Relaxed structures: Pnma Ni2Si(001) on C2/m Hf2Te(001)

3 cells of Ni2Si(001) on 2 of Hf2Te(001), with [010] along [010]; the film is strained by +2.8% and +1.0% in the plane and −1.1% along its normal. The learned potential PET-MAD placed the film on the substrate, for up to three pairs of terminations. DFT then relaxed up to 6 Å on each side of the interface, with the rest of the substrate held and the rest of the film rigid, and the same atoms of each slab alone.

The interface (32 Hf, 48 Ni, 24 Si and 16 Te atoms), relaxed in r2SCAN+rVV10:
120
Lattice="3.7347 0 0 0 15.1567 0 0 0 46.08" pbc="T T F"
Te 0 2.062 6.944
Te 1.868 9.641 6.944
Hf 1.865 4.18 7.34
Hf 3.733 11.758 7.34
Te 0.002 6.34 7.626
Te 1.869 13.918 7.626
Hf 1.867 1.331 9.159
Hf 0 8.909 9.159
Hf 3.734 3.804 9.603
Hf 1.866 11.383 9.603
Hf 1.868 6.261 9.957
Hf 0 13.84 9.957
Hf 0 1.228 11.515
Hf 1.867 8.806 11.515
Hf 1.867 3.679 11.917
Hf 0 11.257 11.917
Hf 0 6.121 12.323
Hf 1.867 13.699 12.323
Te 1.867 1.16 13.777
Te 0 8.738 13.777
Hf 0 3.266 14.489
Te 1.867 5.481 14.465
Hf 1.867 10.844 14.489
Te 0 13.06 14.465
Hf 1.867 4.164 17.035
Hf 0 11.743 17.035
Te 0 1.948 17.06
Te 1.867 9.527 17.06
Te 0 6.27 17.748
Te 1.867 13.848 17.748
Hf 1.867 1.309 19.202
Hf 0 8.887 19.202
Hf 0 3.751 19.608
Hf 1.867 11.329 19.608
Hf 1.867 6.202 20.009
Hf 0 13.78 20.009
Hf 0 1.309 21.547
Hf 1.867 8.854 21.534
Hf 3.734 11.312 21.933
Hf 1.867 3.751 22.026
Hf 1.867 13.792 22.297
Hf 3.734 6.194 22.382
Te 1.868 1.317 23.825
Te 3.733 8.81 23.765
Te 3.733 13.119 24.358
Te 1.865 5.572 24.575
Hf 1.865 10.829 24.624
Hf 3.732 3.368 25.012
Ni 3.728 1.028 26.236
Ni 3.729 6.352 26.386
Ni 3.73 11.559 26.375
Si 1.862 7.828 26.783
Si 1.861 2.198 26.859
Ni 1.861 4.558 27.013
Si 1.863 12.687 27.046
Ni 1.862 10.075 27.173
Ni 1.861 14.938 27.36
Ni 3.728 3.031 27.943
Ni 3.729 8.307 27.975
Ni 3.729 13.358 28.164
Si 3.729 5.271 28.36
Si 3.729 10.524 28.433
Si 3.728 0.464 28.452
Ni 1.861 6.684 28.895
Ni 1.861 1.685 29.146
Ni 1.862 11.791 29.164
Ni 1.861 4.223 29.639
Ni 1.861 9.248 29.63
Ni 1.861 14.295 29.771
Si 3.728 7.949 30.221
Si 3.728 2.949 30.27
Si 3.728 12.991 30.369
Ni 3.728 5.691 30.618
Ni 3.728 0.665 30.682
Ni 3.728 10.711 30.67
Ni 1.861 2.383 31.524
Ni 1.861 7.405 31.462
Ni 1.861 12.447 31.562
Si 1.861 0.063 31.85
Si 1.861 5.115 31.85
Si 1.861 10.167 31.85
Ni 3.728 3.85 32.487
Ni 3.728 8.903 32.487
Ni 3.728 13.955 32.487
Ni 3.728 1.322 33.119
Ni 3.728 6.375 33.119
Ni 3.728 11.427 33.119
Si 1.861 2.586 33.756
Si 1.861 7.638 33.756
Si 1.861 12.69 33.756
Ni 1.861 4.896 34.112
Ni 1.861 9.948 34.112
Ni 1.861 15.001 34.112
Ni 3.728 3.203 34.936
Ni 3.728 8.255 34.936
Ni 3.728 13.308 34.936
Si 3.729 0.431 35.333
Si 3.729 5.483 35.333
Si 3.729 10.536 35.333
Ni 1.86 1.726 35.937
Ni 1.86 6.779 35.937
Ni 1.86 11.831 35.937
Ni 1.861 4.261 36.524
Ni 1.861 9.313 36.524
Ni 1.861 14.365 36.524
Si 3.729 2.925 37.165
Si 3.729 7.977 37.165
Si 3.729 13.03 37.165
Ni 3.728 0.721 37.611
Ni 3.728 5.773 37.611
Ni 3.728 10.825 37.611
Ni 1.861 2.341 38.392
Ni 1.861 7.393 38.392
Ni 1.861 12.446 38.392
Si 1.859 0 38.764
Si 1.859 5.052 38.764
Si 1.859 10.104 38.764
Ni 3.727 3.853 39.17
Ni 3.727 8.906 39.17
Ni 3.727 13.958 39.17

The strained slab of Pnma Ni2Si(001) alone (48 Ni and 24 Si atoms), relaxed in r2SCAN+rVV10:
72
Lattice="3.7347 0 0 0 15.1567 0 0 0 25.92" pbc="T T F"
Ni 3.727 1.28 6.586
Ni 3.727 6.332 6.586
Ni 3.727 11.384 6.586
Si 1.86 2.484 6.984
Si 1.86 7.536 6.984
Si 1.86 12.589 6.984
Ni 1.859 4.809 7.378
Ni 1.859 9.861 7.378
Ni 1.859 14.914 7.378
Ni 3.727 3.192 8.168
Ni 3.727 8.244 8.168
Ni 3.727 13.296 8.168
Si 3.727 0.357 8.586
Si 3.727 5.409 8.586
Si 3.727 10.461 8.586
Ni 1.859 1.688 9.232
Ni 1.859 6.741 9.232
Ni 1.859 11.793 9.232
Ni 1.859 4.203 9.836
Ni 1.859 9.255 9.836
Ni 1.859 14.307 9.836
Si 3.727 2.903 10.433
Si 3.727 7.955 10.433
Si 3.727 13.007 10.433
Ni 3.727 0.63 10.816
Ni 3.727 5.682 10.816
Ni 3.727 10.735 10.816
Ni 1.859 2.339 11.669
Ni 1.859 7.392 11.669
Ni 1.859 12.444 11.669
Si 1.859 0.043 12.004
Si 1.859 5.095 12.004
Si 1.859 10.147 12.004
Ni 3.727 3.83 12.64
Ni 3.727 8.883 12.64
Ni 3.727 13.935 12.64
Ni 3.726 1.302 13.273
Ni 3.726 6.355 13.273
Ni 3.726 11.407 13.273
Si 1.859 2.566 13.91
Si 1.859 7.618 13.91
Si 1.859 12.67 13.91
Ni 1.859 4.876 14.265
Ni 1.859 9.928 14.265
Ni 1.859 14.981 14.265
Ni 3.726 3.183 15.09
Ni 3.726 8.235 15.09
Ni 3.726 13.288 15.09
Si 3.727 0.411 15.487
Si 3.727 5.463 15.487
Si 3.727 10.516 15.487
Ni 1.858 1.706 16.091
Ni 1.858 6.758 16.091
Ni 1.858 11.811 16.091
Ni 1.86 4.241 16.677
Ni 1.86 9.293 16.677
Ni 1.86 14.345 16.677
Si 3.728 2.905 17.318
Si 3.728 7.957 17.318
Si 3.728 13.009 17.318
Ni 3.726 0.701 17.765
Ni 3.726 5.753 17.765
Ni 3.726 10.805 17.765
Ni 1.859 2.321 18.546
Ni 1.859 7.373 18.546
Ni 1.859 12.426 18.546
Si 1.858 5.032 18.918
Si 1.858 10.084 18.918
Si 1.858 15.136 18.918
Ni 3.725 3.833 19.324
Ni 3.725 8.886 19.324
Ni 3.725 13.938 19.324

The interface (32 Hf, 48 Ni, 24 Si and 16 Te atoms), relaxed in r2SCAN+rVV10:
120
Lattice="3.7347 0 0 0 15.1567 0 0 0 46.08" pbc="T T F"
Te 0 2.062 6.917
Te 1.868 9.641 6.917
Hf 1.865 4.18 7.313
Hf 3.733 11.758 7.313
Te 0.002 6.34 7.599
Te 1.869 13.918 7.599
Hf 1.867 1.331 9.132
Hf 0 8.909 9.132
Hf 3.734 3.804 9.576
Hf 1.866 11.383 9.576
Hf 1.868 6.261 9.931
Hf 0 13.84 9.931
Hf 0 1.228 11.489
Hf 1.867 8.806 11.489
Hf 1.867 3.679 11.89
Hf 0 11.257 11.89
Hf 0 6.121 12.296
Hf 1.867 13.699 12.296
Te 1.867 1.16 13.75
Te 0 8.738 13.75
Te 1.867 5.481 14.438
Te 0 13.06 14.438
Hf 0 3.266 14.462
Hf 1.867 10.844 14.462
Te 0 1.948 17.033
Hf 1.867 4.164 17.009
Te 1.867 9.527 17.033
Hf 0 11.743 17.009
Te 0 6.27 17.721
Te 1.867 13.848 17.721
Hf 1.867 1.309 19.175
Hf 0 8.887 19.175
Hf 0 3.751 19.581
Hf 1.867 11.329 19.581
Hf 1.867 6.202 19.982
Hf 0 13.78 19.982
Hf 1.867 8.841 21.504
Hf 3.734 1.291 21.56
Hf 1.867 3.727 21.933
Hf 0 11.263 21.964
Hf 3.734 6.141 22.238
Hf 1.867 13.766 22.342
Te 3.734 8.692 23.727
Te 1.866 1.288 23.824
Te 1.866 5.593 24.333
Te 3.733 12.871 24.529
Hf 1.866 10.639 24.633
Hf 3.732 3.352 24.96
Ni 1.864 1.9 26.296
Ni 1.865 12.575 26.365
Ni 1.863 6.877 26.502
Si 1.862 9.1 26.799
Si 1.863 14.754 26.824
Si 1.863 4.149 26.884
Ni 3.729 10.615 27.236
Ni 3.73 5.408 27.438
Ni 3.731 0.585 27.502
Ni 3.73 3.011 28.002
Ni 3.73 8.09 28.014
Ni 3.731 13.248 27.967
Si 1.863 11.853 28.51
Si 1.863 1.754 28.629
Si 1.862 6.731 28.656
Ni 1.862 9.608 29.004
Ni 1.862 4.453 29.085
Ni 1.863 14.604 29.064
Ni 3.73 11.282 29.77
Ni 3.73 1.127 29.877
Ni 3.729 6.195 29.862
Si 3.729 3.889 30.208
Si 3.729 8.996 30.19
Si 3.73 13.974 30.203
Ni 1.862 2.607 30.844
Ni 1.862 7.705 30.807
Ni 1.862 12.708 30.804
Ni 1.862 0.095 31.494
Ni 1.862 5.166 31.484
Ni 1.862 10.218 31.463
Si 3.729 1.361 32.096
Si 3.729 6.414 32.096
Si 3.729 11.466 32.096
Ni 3.729 3.672 32.454
Ni 3.729 8.724 32.454
Ni 3.729 13.776 32.454
Ni 1.861 2.004 33.294
Ni 1.861 7.056 33.294
Ni 1.861 12.108 33.294
Si 1.861 4.312 33.651
Si 1.861 9.365 33.651
Si 1.861 14.417 33.651
Ni 3.729 0.525 34.288
Ni 3.729 5.577 34.288
Ni 3.729 10.629 34.288
Ni 3.729 3.052 34.885
Ni 3.729 8.104 34.885
Ni 3.729 13.156 34.885
Si 1.863 1.807 35.575
Si 1.863 6.859 35.575
Si 1.863 11.912 35.575
Ni 1.863 4.528 35.89
Ni 1.863 9.581 35.89
Ni 1.863 14.633 35.89
Ni 3.729 1.183 36.715
Ni 3.729 6.235 36.715
Ni 3.729 11.288 36.715
Si 3.731 3.89 37.05
Si 3.731 8.943 37.05
Si 3.731 13.995 37.05
Ni 1.862 2.613 37.879
Ni 1.862 7.665 37.879
Ni 1.862 12.718 37.879
Ni 1.861 0.144 38.288
Ni 1.861 5.196 38.288
Ni 1.861 10.248 38.288
Si 3.73 1.393 38.982
Si 3.73 6.446 38.982
Si 3.73 11.498 38.982
Ni 3.728 3.76 39.193
Ni 3.728 8.813 39.193
Ni 3.728 13.865 39.193

The strained slab of Pnma Ni2Si(001) alone (48 Ni and 24 Si atoms), relaxed in r2SCAN+rVV10:
72
Lattice="3.7347 0 0 0 15.1567 0 0 0 25.92" pbc="T T F"
Ni 1.86 1.968 6.629
Ni 1.86 7.02 6.629
Ni 1.86 12.073 6.629
Si 1.86 4.308 6.864
Si 1.86 9.36 6.864
Si 1.86 14.413 6.864
Ni 3.727 0.511 7.509
Ni 3.727 5.564 7.509
Ni 3.727 10.616 7.509
Ni 3.728 3.095 7.955
Ni 3.728 8.147 7.955
Ni 3.728 13.199 7.955
Si 1.86 1.775 8.771
Si 1.86 6.828 8.771
Si 1.86 11.88 8.771
Ni 1.86 4.492 9.126
Ni 1.86 9.545 9.126
Ni 1.86 14.597 9.126
Ni 3.728 1.132 9.925
Ni 3.728 6.184 9.925
Ni 3.728 11.237 9.925
Si 3.728 3.872 10.268
Si 3.728 8.924 10.268
Si 3.728 13.976 10.268
Ni 1.86 2.624 10.927
Ni 1.86 7.676 10.927
Ni 1.86 12.728 10.927
Ni 1.86 0.101 11.562
Ni 1.86 5.153 11.562
Ni 1.86 10.206 11.562
Si 3.728 1.353 12.184
Si 3.728 6.405 12.184
Si 3.728 11.457 12.184
Ni 3.727 3.663 12.541
Ni 3.727 8.715 12.541
Ni 3.727 13.768 12.541
Ni 1.859 1.995 13.382
Ni 1.859 7.047 13.382
Ni 1.859 12.1 13.382
Si 1.859 4.304 13.738
Si 1.859 9.356 13.738
Si 1.859 14.409 13.738
Ni 3.727 0.516 14.375
Ni 3.727 5.568 14.375
Ni 3.727 10.621 14.375
Ni 3.727 3.043 14.973
Ni 3.727 8.095 14.973
Ni 3.727 13.148 14.973
Si 1.861 1.799 15.663
Si 1.861 6.851 15.663
Si 1.861 11.903 15.663
Ni 1.861 4.52 15.978
Ni 1.861 9.572 15.978
Ni 1.861 14.624 15.978
Ni 3.727 1.175 16.802
Ni 3.727 6.227 16.802
Ni 3.727 11.279 16.802
Si 3.729 3.882 17.138
Si 3.729 8.934 17.138
Si 3.729 13.986 17.138
Ni 1.86 2.605 17.966
Ni 1.86 7.657 17.966
Ni 1.86 12.709 17.966
Ni 1.859 0.135 18.375
Ni 1.859 5.187 18.375
Ni 1.859 10.239 18.375
Si 3.728 1.385 19.069
Si 3.728 6.437 19.069
Si 3.728 11.489 19.069
Ni 3.727 3.752 19.28
Ni 3.727 8.804 19.28
Ni 3.727 13.856 19.28

The interface (32 Hf, 48 Ni, 24 Si and 16 Te atoms), relaxed in r2SCAN+rVV10:
120
Lattice="3.7347 0 0 0 15.1567 0 0 0 46.08" pbc="T T F"
Te 0 2.062 6.843
Te 1.868 9.641 6.843
Hf 1.865 4.18 7.239
Hf 3.733 11.758 7.239
Te 0.002 6.34 7.525
Te 1.869 13.918 7.525
Hf 1.867 1.331 9.057
Hf 0 8.909 9.057
Hf 3.734 3.804 9.502
Hf 1.866 11.383 9.502
Hf 1.868 6.261 9.856
Hf 0 13.84 9.856
Hf 0 1.228 11.414
Hf 1.867 8.806 11.414
Hf 1.867 3.679 11.815
Hf 0 11.257 11.815
Hf 0 6.121 12.222
Hf 1.867 13.699 12.222
Te 1.867 1.16 13.675
Te 0 8.738 13.675
Hf 0 3.266 14.388
Te 1.867 5.481 14.363
Hf 1.867 10.844 14.388
Te 0 13.06 14.363
Hf 1.867 4.164 16.934
Hf 0 11.743 16.934
Te 0 1.948 16.959
Te 1.867 9.527 16.959
Te 0 6.27 17.647
Te 1.867 13.848 17.647
Hf 1.867 1.309 19.101
Hf 0 8.887 19.101
Hf 0 3.751 19.507
Hf 1.867 11.329 19.507
Hf 1.867 6.202 19.908
Hf 0 13.78 19.908
Hf 3.734 1.319 21.438
Hf 1.866 8.896 21.495
Hf 1.867 3.758 21.807
Hf 3.733 11.35 21.909
Hf 3.733 6.242 22.153
Hf 1.866 13.815 22.283
Te 1.866 1.326 23.687
Te 3.732 8.81 23.83
Te 1.865 5.576 24.2
Te 3.732 13.242 24.442
Hf 3.733 3.379 24.569
Hf 1.863 10.93 24.626
Si 3.727 1.358 26.515
Si 3.728 10.912 26.613
Si 3.726 6.028 26.663
Ni 3.726 8.434 26.661
Ni 3.726 14.148 26.861
Ni 3.725 3.795 27.049
Ni 1.86 10.222 27.531
Ni 1.859 0.536 27.655
Ni 1.858 5.313 27.853
Si 1.858 7.984 27.886
Si 1.858 2.97 27.953
Si 1.858 13.372 27.951
Ni 3.725 12.065 28.55
Ni 3.725 6.931 28.743
Ni 3.725 1.9 28.787
Ni 3.726 9.494 29.143
Ni 3.725 14.536 29.312
Ni 3.725 4.468 29.453
Si 1.858 10.753 29.808
Si 1.857 0.658 29.935
Si 1.858 5.792 30.018
Ni 1.858 8.11 30.197
Ni 1.857 13.035 30.232
Ni 1.857 2.956 30.259
Ni 3.725 1.2 31.148
Ni 3.725 11.318 31.058
Ni 3.725 6.408 31.172
Si 3.725 8.683 31.413
Si 3.725 3.457 31.505
Si 3.725 13.598 31.468
Ni 1.857 4.812 32.097
Ni 1.857 9.865 32.097
Ni 1.857 14.917 32.097
Ni 1.858 2.288 32.725
Ni 1.858 7.341 32.725
Ni 1.858 12.393 32.725
Si 3.724 1.025 33.364
Si 3.724 6.077 33.364
Si 3.724 11.129 33.364
Ni 3.724 3.767 33.722
Ni 3.724 8.819 33.722
Ni 3.724 13.871 33.722
Ni 1.856 0.4 34.549
Ni 1.856 5.452 34.549
Ni 1.856 10.505 34.549
Si 1.857 3.164 34.897
Si 1.857 8.217 34.897
Si 1.857 13.269 34.897
Ni 3.722 1.855 35.55
Ni 3.722 6.908 35.55
Ni 3.722 11.96 35.55
Ni 3.723 4.386 36.192
Ni 3.723 9.438 36.192
Ni 3.723 14.49 36.192
Si 1.856 0.648 36.793
Si 1.856 5.7 36.793
Si 1.856 10.752 36.793
Ni 1.856 2.903 37.09
Ni 1.856 7.955 37.09
Ni 1.856 13.008 37.09
Ni 3.723 1.18 38.038
Ni 3.723 6.232 38.038
Ni 3.723 11.285 38.038
Si 3.724 3.451 38.556
Si 3.724 8.504 38.556
Si 3.724 13.556 38.556
Ni 1.856 4.755 38.818
Ni 1.856 9.807 38.818
Ni 1.856 14.859 38.818
Ni 1.855 2.202 39.312
Ni 1.855 7.254 39.312
Ni 1.855 12.306 39.312

The strained slab of Pnma Ni2Si(001) alone (48 Ni and 24 Si atoms), relaxed in r2SCAN+rVV10:
72
Lattice="3.7347 0 0 0 15.1567 0 0 0 25.92" pbc="T T F"
Si 3.719 1.403 6.56
Si 3.719 6.177 6.573
Si 3.719 10.884 6.601
Ni 3.719 3.806 6.925
Ni 3.719 8.594 6.867
Ni 3.719 14.245 6.971
Ni 1.851 10.283 7.649
Ni 1.851 0.603 7.666
Ni 1.851 5.418 7.689
Si 1.851 3.12 7.971
Si 1.851 8.019 7.96
Si 1.851 13.431 7.974
Ni 3.719 12.087 8.519
Ni 3.719 1.971 8.784
Ni 3.719 6.933 8.756
Ni 3.719 9.52 9.271
Ni 3.719 4.481 9.354
Ni 3.719 14.606 9.383
Si 1.851 0.737 9.944
Si 1.851 5.777 9.945
Si 1.851 10.799 9.862
Ni 1.851 13.078 10.24
Ni 1.851 3.029 10.268
Ni 1.851 8.087 10.255
Ni 3.719 11.375 11.087
Ni 3.719 1.294 11.166
Ni 3.719 6.366 11.162
Si 3.718 3.562 11.491
Si 3.718 8.651 11.465
Si 3.718 13.635 11.491
Ni 1.851 4.864 12.11
Ni 1.851 9.916 12.11
Ni 1.851 14.968 12.11
Ni 1.852 2.34 12.737
Ni 1.852 7.392 12.737
Ni 1.852 12.444 12.737
Si 3.718 1.076 13.376
Si 3.718 6.128 13.376
Si 3.718 11.18 13.376
Ni 3.718 3.818 13.734
Ni 3.718 8.87 13.734
Ni 3.718 13.922 13.734
Ni 1.849 0.451 14.561
Ni 1.849 5.504 14.561
Ni 1.849 10.556 14.561
Si 1.85 3.216 14.909
Si 1.85 8.268 14.909
Si 1.85 13.32 14.909
Ni 3.716 1.907 15.562
Ni 3.716 6.959 15.562
Ni 3.716 12.011 15.562
Ni 3.716 4.437 16.204
Ni 3.716 9.489 16.204
Ni 3.716 14.542 16.204
Si 1.85 0.699 16.805
Si 1.85 5.751 16.805
Si 1.85 10.803 16.805
Ni 1.849 2.954 17.102
Ni 1.849 8.006 17.102
Ni 1.849 13.059 17.102
Ni 3.717 1.231 18.051
Ni 3.717 6.284 18.051
Ni 3.717 11.336 18.051
Si 3.718 3.503 18.569
Si 3.718 8.555 18.569
Si 3.718 13.607 18.569
Ni 1.85 4.806 18.83
Ni 1.85 9.858 18.83
Ni 1.85 14.91 18.83
Ni 1.849 2.253 19.325
Ni 1.849 7.305 19.325
Ni 1.849 12.358 19.325
